Relaxed structures from a DFT study of atomic Cl adsorbed on Si-terminated Mo5Si3(110)

They can include metastable forms and reference structures, such as a clean host or a free molecule. Learned potentials proposed many of the starting structures, and made any amorphous part.

A slab (ClMo30Si24), relaxed in rev-vdW-DF2 with the first 21 atoms held:
55
Lattice="10.0396 0 0 -0.743 10.012 0 0 0 22.5" pbc="T T F"
Si 9.141 0.834 6
Si 7.344 2.503 6
Si 5.547 4.172 6
Si 3.75 5.84 6
Si 1.953 7.509 6
Si 0.156 9.178 6
Mo 6.842 0.161 7.01
Mo 1.4 1.508 7.01
Mo 3.248 3.498 7.01
Mo 7.846 4.845 7.01
Mo -0.346 6.835 7.01
Mo 4.251 8.183 7.01
Si 4.121 0.834 7.129
Si 0.527 4.172 7.129
Si 6.973 7.509 7.129
Mo 8.93 2.409 8.058
Mo 5.758 2.597 8.058
Mo 5.335 5.746 8.058
Mo 2.164 5.935 8.058
Mo 1.741 9.083 8.058
Mo 8.61 9.272 8.058
Mo 5.003 0.016 9.427
Si 0.769 0.833 9.38
Si 7.473 0.836 9.38
Mo 3.24 1.652 9.427
Mo 1.414 3.348 9.406
Si 3.875 4.177 9.38
Si 7.226 4.177 9.39
Mo -0.361 4.997 9.444
Mo 7.861 6.684 9.444
Si 0.274 7.503 9.39
Si 3.625 7.503 9.38
Mo 6.086 8.332 9.406
Mo 8.929 2.448 10.745
Mo 5.755 2.594 10.722
Mo 5.376 5.747 10.745
Mo 2.124 5.933 10.745
Mo 1.744 9.087 10.722
Mo 8.611 9.232 10.744
Mo 6.836 0.166 11.727
Mo 1.407 1.502 11.727
Mo 3.255 3.492 11.726
Mo 4.245 8.188 11.726
Si 4.121 0.834 11.841
Si 0.607 4.097 11.771
Si 6.893 7.583 11.771
Mo 7.854 4.853 11.863
Mo -0.354 6.827 11.863
Si 9.141 0.834 12.744
Si 3.75 5.84 12.744
Si 7.326 2.474 12.779
Si 5.521 4.151 12.779
Si 1.979 7.529 12.779
Si 0.174 9.206 12.779
Cl 8.769 5.841 13.945

A slab (ClMo30Si24), relaxed in rev-vdW-DF2 with the first 21 atoms held:
55
Lattice="10.0396 0 0 -0.743 10.012 0 0 0 22.5" pbc="T T F"
Si 9.141 0.834 6
Si 7.344 2.503 6
Si 5.547 4.172 6
Si 3.75 5.84 6
Si 1.953 7.509 6
Si 0.156 9.178 6
Mo 6.842 0.161 7.01
Mo 1.4 1.508 7.01
Mo 3.248 3.498 7.01
Mo 7.846 4.845 7.01
Mo -0.346 6.835 7.01
Mo 4.251 8.183 7.01
Si 4.121 0.834 7.129
Si 0.527 4.172 7.129
Si 6.973 7.509 7.129
Mo 8.93 2.409 8.058
Mo 5.758 2.597 8.058
Mo 5.335 5.746 8.058
Mo 2.164 5.935 8.058
Mo 1.741 9.083 8.058
Mo 8.61 9.272 8.058
Mo 5.01 0.022 9.427
Si 0.757 0.826 9.381
Si 7.487 0.842 9.381
Mo 3.233 1.646 9.426
Mo 1.407 3.356 9.426
Si 3.87 4.171 9.377
Si 7.235 4.162 9.382
Mo -0.352 4.99 9.44
Mo 7.851 6.691 9.44
Si 0.265 7.518 9.382
Si 3.63 7.51 9.377
Mo 6.092 8.324 9.426
Mo 5.73 2.587 10.707
Mo 5.351 5.764 10.724
Mo 2.149 5.916 10.724
Mo 1.77 9.093 10.708
Mo 8.96 2.435 10.778
Mo 8.578 9.245 10.777
Mo 6.801 0.149 11.715
Mo 1.441 1.519 11.716
Mo 3.235 3.488 11.735
Mo 7.845 4.861 11.738
Mo -0.345 6.82 11.738
Mo 4.264 8.192 11.735
Si 4.122 0.834 11.846
Si 0.534 4.167 11.856
Si 6.966 7.514 11.856
Si 7.274 2.493 12.723
Si 5.539 4.177 12.747
Si 3.75 5.84 12.749
Si 1.96 7.503 12.747
Si 0.224 9.187 12.723
Si 9.143 0.834 12.812
Cl 9.141 0.834 14.932
